Relaxed surfaces of VCu3Se4 (P-43m)

Miller indices refer to the conventional cell with roughly a = 5.6 Å. A slab's termination, or an adsorbate's site, needn't be the most stable one. Unless it was free, the lattice is the bulk crystal's, which may come from another functional.

A (100) slab (18 Cu, 24 Se and 6 V atoms), relaxed in r2SCAN:
48
Lattice="7.8958 0 0 0 7.8958 0 0 0 31.3095" pbc="T T F"
Cu 0 0 7.593
Se 0 1.969 8.738
Se 3.948 2.088 8.683
Se 3.948 5.808 8.683
Se 0 5.927 8.738
V 3.948 3.948 10.043
V 0 0 10.122
Cu 2.017 1.957 10.068
Cu 5.879 1.957 10.068
Cu 2.017 5.939 10.068
Cu 5.879 5.939 10.068
Se 1.919 0 11.443
Se 5.977 0 11.443
Se 2.025 3.948 11.418
Se 5.871 3.948 11.418
Cu 3.948 3.948 12.849
Cu 0 0 12.88
Se 0 1.918 14.308
Se 3.948 2.032 14.292
Se 3.948 5.864 14.292
Se 0 5.978 14.308
V 3.948 3.948 15.645
V 0 0 15.664
Cu 1.98 1.968 15.655
Cu 5.916 1.968 15.655
Cu 1.98 5.927 15.655
Cu 5.916 5.927 15.655
Se 1.916 0 17.017
Se 5.98 0 17.017
Se 2.03 3.948 17.001
Se 5.866 3.948 17.001
Cu 3.948 3.948 18.429
Cu 0 0 18.461
Se 0 1.923 19.891
Se 3.948 2.029 19.866
Se 3.948 5.867 19.866
Se 0 5.973 19.891
Cu 1.991 1.931 21.241
Cu 5.904 1.931 21.241
V 3.948 3.948 21.187
Cu 1.991 5.965 21.241
Cu 5.904 5.965 21.241
V 0 0 21.266
Se 1.86 0 22.626
Se 6.036 0 22.626
Se 1.979 3.948 22.571
Se 5.917 3.948 22.571
Cu 3.948 3.948 23.716

A (100) slab (9 Cu, 12 Se and 3 V atoms), relaxed in r2SCAN with the first 8 atoms held:
24
Lattice="5.5832 0 0 0 5.5832 0 0 0 29.873" pbc="T T F"
Se 4.228 1.355 12.863
Se 1.355 4.228 12.863
V 0 0 14.218
Cu 2.792 0 14.218
Cu 0 2.792 14.218
Se 1.355 1.355 15.573
Se 4.228 4.228 15.573
Cu 0 0 17.01
Se 4.283 1.3 7.289
Se 1.3 4.283 7.289
Cu 2.792 0 8.622
Cu 0 2.792 8.622
V 0 0 8.653
Se 1.364 1.364 10.009
Se 4.219 4.219 10.009
Cu 0 0 11.425
Se 4.227 1.356 18.46
Se 1.356 4.227 18.46
V 0 0 19.782
Cu 2.792 0 19.834
Cu 0 2.792 19.834
Se 1.396 1.396 21.21
Se 4.188 4.188 21.21
Cu 0 0 22.336

A (111) slab (12 Cu, 16 Se and 4 V atoms), relaxed in r2SCAN with the first 16 atoms held:
32
Lattice="7.8958 0 0 3.9479 6.838 0 0 0 25.842" pbc="T T F"
Cu 3.948 0 10.503
Cu 1.974 3.419 10.503
Cu 5.922 3.419 10.503
Se 7.896 4.559 11.239
Se 2.032 1.173 11.333
Se 5.864 1.173 11.333
Se 3.948 4.492 11.333
V 3.948 2.279 12.115
Cu 1.974 1.14 13.727
Cu 5.922 1.14 13.727
Cu 3.948 4.559 13.727
Se 3.948 2.279 14.462
Se 7.896 2.213 14.556
Se 5.864 5.732 14.556
Se 9.927 5.732 14.556
V 0 0 15.339
Se 0 0 6.871
Cu 7.896 2.153 7.666
Cu 5.812 5.761 7.666
Cu 9.979 5.761 7.666
Se 5.971 3.447 8.104
Se 9.821 3.447 8.104
Se 7.896 6.781 8.104
V 7.896 4.559 8.885
Cu 7.896 2.285 16.951
Cu 5.926 5.696 16.951
Cu 9.865 5.696 16.951
Se 0 0 17.684
Se 6.004 3.467 17.859
Se 9.787 3.467 17.859
Se 7.896 6.743 17.859
V 7.896 4.559 18.455

A (211) slab (15 Cu, 20 Se and 5 V atoms), relaxed in r2SCAN with the first 16 atoms held:
40
Lattice="7.8958 0 0 0 9.6703 0 0 0 24.8169" pbc="T T F"
Se 3.948 5.665 10.632
V 0 3.223 10.699
Se 0 5.571 10.699
Cu 3.948 8.059 10.699
Cu 1.974 1.612 11.839
Cu 5.922 1.612 11.839
Se 2.032 8.888 11.872
Se 5.864 8.888 11.872
Se 0 2.441 12.912
V 3.948 0 12.978
Se 3.948 2.347 12.978
Cu 0 4.835 12.978
Cu 1.974 8.059 14.118
Cu 5.922 8.059 14.118
Se 1.916 5.665 14.151
Se 5.979 5.665 14.151
Se 0 9.385 7.227
Se 2.076 5.664 7.314
Se 5.82 5.664 7.314
Cu 1.723 7.938 7.719
Cu 6.173 7.938 7.719
V 3.948 6.427 8.4
Se 3.948 8.773 8.37
Cu 0 1.38 8.772
Cu 1.966 4.845 9.535
Cu 5.929 4.845 9.535
Se 1.913 2.427 9.594
Se 5.983 2.427 9.594
V 0 6.436 15.232
Se 0 8.855 15.207
Se 3.948 8.89 15.2
Cu 3.948 1.623 15.262
Cu 1.985 4.853 16.405
Cu 5.911 4.853 16.405
Se 2.046 2.434 16.52
Se 5.849 2.434 16.52
Cu 0 7.921 17.282
V 3.948 3.276 17.423
Se 0 5.649 17.512
Se 3.948 5.54 17.626

A (211) slab (15 Cu, 20 Se and 5 V atoms), relaxed in r2SCAN with the first 16 atoms held:
40
Lattice="7.8958 0 0 0 9.6703 0 0 0 24.8169" pbc="T T F"
Se 3.948 5.665 10.632
V 0 3.223 10.699
Se 0 5.571 10.699
Cu 3.948 8.059 10.699
Cu 1.974 1.612 11.839
Cu 5.922 1.612 11.839
Se 2.032 8.888 11.872
Se 5.864 8.888 11.872
Se 0 2.441 12.912
V 3.948 0 12.978
Se 3.948 2.347 12.978
Cu 0 4.835 12.978
Cu 1.974 8.059 14.118
Cu 5.922 8.059 14.118
Se 1.916 5.665 14.151
Se 5.979 5.665 14.151
Se 0 9.347 7.216
Se 2.071 5.714 7.314
Se 5.825 5.714 7.314
Cu 1.792 7.998 7.721
Cu 6.104 7.998 7.721
V 3.948 6.46 8.408
Se 3.948 8.819 8.418
Cu 0 1.382 8.734
Cu 1.963 4.851 9.526
Cu 5.933 4.851 9.526
Se 1.909 2.431 9.586
Se 5.987 2.431 9.586
V 0 6.437 15.231
Se 0 8.856 15.206
Se 3.948 8.891 15.199
Cu 3.948 1.623 15.263
Cu 1.985 4.854 16.406
Cu 5.911 4.854 16.406
Se 2.046 2.436 16.521
Se 5.85 2.436 16.521
Cu 0 7.922 17.282
V 3.948 3.281 17.421
Se 0 5.65 17.511
Se 3.948 5.546 17.625

A (311) slab (21 Cu, 28 Se and 7 V atoms), relaxed in r2SCAN with the first 20 atoms held:
56
Lattice="7.8958 0 0 3.9479 13.0937 0 0 0 26.2946" pbc="T T F"
Cu 3.948 0 11.031
Cu 1.974 6.547 11.031
Cu 5.922 6.547 11.031
V 7.896 4.761 11.872
Se 3.948 7.177 12.232
Se 2.032 0.613 12.33
Se 5.864 0.613 12.33
Se 7.896 7.073 12.281
Cu 1.974 2.976 12.714
Cu 5.922 2.976 12.714
Cu 3.948 9.523 12.714
V 3.948 1.19 13.556
Se 7.896 3.606 13.915
Se 3.948 3.502 13.964
Se 5.864 10.135 14.014
Se 9.927 10.135 14.014
Cu 7.896 5.952 14.398
Cu 5.922 12.499 14.398
Cu 9.87 12.499 14.398
V 3.948 10.713 15.239
Se 6.01 11.413 7.299
Se 9.781 11.413 7.299
Se 7.896 1.888 7.788
Cu 3.948 7.271 7.935
Cu 1.811 0.498 8.099
Cu 6.085 0.498 8.099
V 7.896 11.94 8.51
Se 3.948 1.169 8.944
Se 5.917 7.788 8.966
Se 9.874 7.788 8.966
Cu 5.91 10.176 9.326
Cu 9.882 10.176 9.326
Cu 7.896 3.28 9.606
V 3.948 8.366 10.218
Se 1.91 4.162 10.635
Se 5.986 4.162 10.635
Se 3.948 10.659 10.609
Se 7.896 10.741 10.567
Se 3.948 0.029 15.602
Se 3.948 13.091 15.632
Se 5.975 6.581 15.698
Se 9.817 6.581 15.698
Cu 3.948 2.381 16.084
Cu 5.962 8.955 16.094
Cu 9.829 8.955 16.094
V 7.896 7.159 16.943
Se 3.948 9.522 17.315
Se 7.896 9.422 17.401
Se 2.054 2.965 17.454
Se 5.842 2.965 17.454
Cu 3.948 11.798 17.515
Cu 1.944 5.353 17.772
Cu 5.952 5.353 17.772
V 3.948 3.629 18.5
Se 3.948 5.813 19.05
Se 7.896 6.061 18.958
